Relaxed crystal structures

Ba3NiO4 (R-3), relaxed in HSE06:
{"group": "R-3", "cell": {"a": 7.841, "c": 16.637}, "sites": [["Ba", "18f", 0.0019, 0.4172, 0.251], ["Ni", "6c", 0, 0, 0.2445], ["O", "3a", 0, 0, 0], ["O", "3b", 0, 0, 0.5], ["O", "18f", 0.0007, 0.7674, 0.2509]]}
